Relaxed structures: Fm-3m CoSi2(110) on P6/mmm YSi2(10-10)

5 cells of CoSi2(110) on 6 of YSi2(10-10), with [1-1-1] along [1-216]; the film is strained by +1.1% and −3.7% in the plane and +1.0% along its normal. The learned potential PET-MAD placed the film on the substrate, for up to three pairs of terminations. DFT then relaxed up to 6 Å on each side of the interface, with the rest of the substrate held and the rest of the film rigid, and the same atoms of each slab alone.

The interface (35 Co, 118 Si and 24 Y atoms), relaxed in r2SCAN+rVV10:
177
Lattice="7.9507 4.0667 0 -7.9507 8.1334 0 0 0 40.32" pbc="T T F"
Si -1.988 4.065 7.253
Si 1.987 4.065 7.253
Si 5.963 4.065 7.253
Si -5.963 8.131 7.253
Si -1.988 8.131 7.253
Si 1.987 8.131 7.253
Y 0.001 2.034 8.338
Y 3.976 2.034 8.338
Y -3.975 6.101 8.338
Y 0.001 6.101 8.338
Y 3.976 6.101 8.338
Y 0.001 10.167 8.338
Si -1.986 4.065 9.531
Si 1.989 4.065 9.531
Si 5.965 4.065 9.531
Si -5.961 8.132 9.531
Si -1.986 8.132 9.531
Si 1.989 8.132 9.531
Si 1.989 2.03 10.732
Si -1.987 6.097 10.732
Si 1.989 6.097 10.732
Si 5.964 6.096 10.732
Si -1.987 10.163 10.732
Si 1.989 10.163 10.732
Y -0.001 4.066 11.933
Y 3.974 4.066 11.933
Y 7.95 4.066 11.933
Y -3.976 8.132 11.933
Y -0.001 8.132 11.933
Y 3.974 8.132 11.933
Si -1.988 2.033 13.048
Si 1.988 2.033 13.048
Si -5.963 6.1 13.048
Si -1.988 6.1 13.048
Si 1.988 6.1 13.048
Si -1.988 10.167 13.048
Si -1.988 4.067 14.222
Si 1.988 4.067 14.222
Si 5.963 4.067 14.222
Si -5.963 8.133 14.222
Si -1.988 8.133 14.222
Si 1.988 8.133 14.222
Y -0.008 2.044 15.331
Y -3.982 6.136 15.334
Y -0.041 6.14 15.33
Y 3.975 2.063 15.369
Y 3.971 6.116 15.363
Y 0.014 10.162 15.354
Si 6.023 4.041 16.518
Si -2.007 4.213 16.526
Si -1.979 8.238 16.543
Si 1.912 4.186 16.563
Si 1.899 8.063 16.577
Si -5.911 8.22 16.556
Si -1.962 2.108 17.612
Si 1.957 10.196 17.67
Si 1.955 2.112 17.809
Si -1.93 6.294 17.775
Si -1.822 10.167 17.804
Si 1.976 6.156 18.035
Y 4.011 3.995 18.562
Y -3.976 4.296 18.624
Y 0.061 0.078 18.764
Y -0.123 4.131 18.78
Y -3.902 8.327 18.931
Y 0.01 8.142 19.256
Si 5.623 5.931 19.902
Si -5.888 6.441 19.977
Si 2.013 2.587 20.144
Si -2.104 5.833 20.054
Si 3.172 6.138 20.093
Si -1.967 10.591 20.055
Co -4.148 5.991 21.407
Co 6.735 4.34 21.474
Si 0.852 1.201 21.714
Co 0.589 3.501 21.705
Si 0.01 5.732 21.674
Si 2.502 4.581 21.813
Co 1.988 6.828 21.797
Si 4.039 7.846 21.793
Si -4.635 8.295 21.778
Si 1.681 9.009 21.784
Co -2.599 9.3 21.756
Si -1.384 2.577 21.865
Si 4.714 3.384 21.855
Si -2.235 7.155 21.917
Si -0.53 10.281 21.857
Co -2.68 3.18 23.565
Si -0.601 4.18 23.646
Si 5.703 4.978 23.595
Si -3.1 5.421 23.615
Co -1.076 6.408 23.635
Si -5.329 6.587 23.579
Co -5.87 8.803 23.568
Co 0.578 9.719 23.645
Si 0.021 11.945 23.637
Si 1.648 2.932 23.662
Co 3.659 3.993 23.671
Si 3.21 6.242 23.672
Si 0.922 7.431 23.715
Si -1.472 8.705 23.7
Si -3.825 9.858 23.659
Si 0.957 1.305 25.527
Si -1.542 2.58 25.521
Co 0.499 3.545 25.541
Co 6.853 4.406 25.505
Si 0.082 5.807 25.547
Co -4.244 6.015 25.501
Si -2.223 7.022 25.544
Si 4.131 7.833 25.527
Si -4.703 8.258 25.528
Co -2.67 9.272 25.54
Si 4.835 3.384 25.551
Si 2.51 4.586 25.554
Co 2.101 6.84 25.566
Si 1.68 9.084 25.561
Si -0.639 10.291 25.551
Si 1.66 2.975 27.433
Co -2.673 3.171 27.432
Co 3.688 3.984 27.432
Si -0.645 4.179 27.432
Si 5.715 4.992 27.432
Si -3.11 5.415 27.433
Si 3.25 6.228 27.433
Co -1.083 6.424 27.432
Si -5.416 6.619 27.432
Si 0.945 7.432 27.432
Si -1.52 8.668 27.433
Co -5.853 8.865 27.432
Co 0.507 9.678 27.432
Si -3.826 9.872 27.432
Si 0.07 11.921 27.433
Si 0.943 1.335 29.299
Si -1.517 2.564 29.3
Si 4.844 3.378 29.3
Co 0.506 3.576 29.341
Co 6.866 4.389 29.341
Si 2.533 4.588 29.299
Si 0.073 5.818 29.3
Co -4.265 6.016 29.341
Co 2.096 6.829 29.341
Si -2.237 7.028 29.299
Si 4.123 7.841 29.299
Si -4.697 8.258 29.3
Si 1.664 9.071 29.3
Co -2.674 9.269 29.341
Si -0.647 10.282 29.299
Si 1.648 2.982 31.237
Co -2.676 3.171 31.165
Co 3.685 3.985 31.165
Si -0.635 4.176 31.236
Si 5.726 4.989 31.236
Si -3.122 5.422 31.237
Si 3.239 6.235 31.237
Co -1.085 6.425 31.165
Si -5.405 6.616 31.236
Si 0.956 7.429 31.236
Si -1.532 8.675 31.237
Co -5.856 8.865 31.165
Co 0.505 9.678 31.165
Si -3.815 9.869 31.236
Si 0.058 11.929 31.237
Si 0.953 1.331 33.053
Si -1.529 2.572 33.053
Si 4.831 3.386 33.053
Co 0.506 3.578 33.116
Co 6.867 4.391 33.116
Si 2.543 4.584 33.053
Si 0.061 5.826 33.053
Co -4.264 6.018 33.116
Co 2.096 6.831 33.116
Si -2.227 7.024 33.053
Si 4.133 7.837 33.053
Si -4.709 8.266 33.053
Si 1.651 9.079 33.053
Co -2.674 9.271 33.116
Si -0.637 10.277 33.053

The strained slab of Fm-3m CoSi2(110) alone (35 Co and 70 Si atoms), relaxed in r2SCAN+rVV10:
105
Lattice="7.9507 4.0667 0 -7.9507 8.1334 0 0 0 25.6" pbc="T T F"
Co 0.509 3.589 7.061
Co 6.861 4.363 7.058
Co -4.264 6.008 7.062
Co 2.093 6.815 7.06
Co -2.666 9.285 7.058
Si 0.938 1.335 7.164
Si -1.528 2.563 7.159
Si 4.792 3.399 7.155
Si 2.569 4.565 7.155
Si 0.038 5.836 7.155
Si -2.22 7.02 7.156
Si 4.137 7.822 7.157
Si -4.701 8.257 7.165
Si 1.643 9.07 7.16
Si -0.602 10.251 7.161
Si 1.653 2.982 8.972
Co -2.672 3.16 9.039
Si -0.643 4.175 8.972
Si 5.722 4.972 8.975
Si -3.115 5.413 8.971
Si 3.243 6.228 8.973
Co -1.087 6.425 9.047
Si -5.41 6.607 8.972
Si 0.95 7.415 8.973
Si -1.528 8.677 8.976
Co -5.855 8.861 9.026
Si -3.817 9.867 8.977
Si 0.062 11.916 8.976
Co 3.683 3.98 9.059
Co 0.514 9.666 9.051
Si 0.945 1.329 10.9
Si -1.52 2.559 10.903
Si 4.843 3.374 10.908
Co 0.505 3.57 10.892
Co 6.87 4.384 10.896
Si 2.53 4.585 10.911
Si 0.07 5.814 10.904
Co -4.264 6.014 10.892
Co 2.097 6.825 10.892
Si -2.239 7.025 10.906
Si 4.125 7.837 10.902
Si -4.703 8.257 10.899
Si 1.663 9.065 10.91
Co -2.675 9.266 10.897
Si -0.646 10.276 10.905
Si 1.659 2.969 12.798
Co -2.674 3.166 12.798
Co 3.687 3.979 12.798
Si -0.646 4.173 12.798
Si 5.715 4.987 12.798
Si -3.111 5.409 12.798
Si 3.249 6.223 12.798
Co -1.083 6.419 12.798
Si -5.416 6.613 12.798
Si 0.944 7.427 12.798
Si -1.521 8.663 12.798
Co -5.854 8.859 12.798
Co 0.507 9.672 12.798
Si -3.826 9.867 12.798
Si 0.069 11.916 12.798
Si 0.942 1.329 14.665
Si -1.518 2.559 14.666
Si 4.843 3.372 14.666
Co 0.505 3.57 14.707
Co 6.866 4.384 14.707
Si 2.532 4.583 14.665
Si 0.073 5.812 14.666
Co -4.265 6.01 14.707
Co 2.095 6.824 14.707
Si -2.238 7.023 14.665
Si 4.123 7.836 14.665
Si -4.698 8.252 14.666
Si 1.663 9.066 14.666
Co -2.675 9.264 14.707
Si -0.648 10.276 14.665
Co -2.676 3.166 16.53
Co 3.684 3.979 16.53
Co -1.086 6.419 16.53
Co -5.857 8.859 16.53
Co 0.504 9.673 16.53
Si 1.648 2.976 16.602
Si -0.635 4.17 16.602
Si 5.725 4.983 16.602
Si -3.123 5.416 16.602
Si 3.238 6.23 16.602
Si -5.406 6.61 16.602
Si 0.955 7.423 16.602
Si -1.533 8.67 16.602
Si -3.816 9.863 16.602
Si 0.057 11.923 16.602
Si 0.952 1.325 18.419
Si -1.53 2.567 18.418
Si 4.831 3.38 18.418
Si 2.542 4.579 18.419
Si 0.06 5.82 18.418
Si -2.228 7.019 18.419
Si 4.133 7.832 18.419
Si -4.71 8.26 18.418
Si 1.65 9.074 18.418
Si -0.638 10.272 18.419
Co 0.505 3.572 18.482
Co 6.866 4.386 18.482
Co -4.265 6.012 18.482
Co 2.095 6.826 18.482
Co -2.675 9.266 18.482
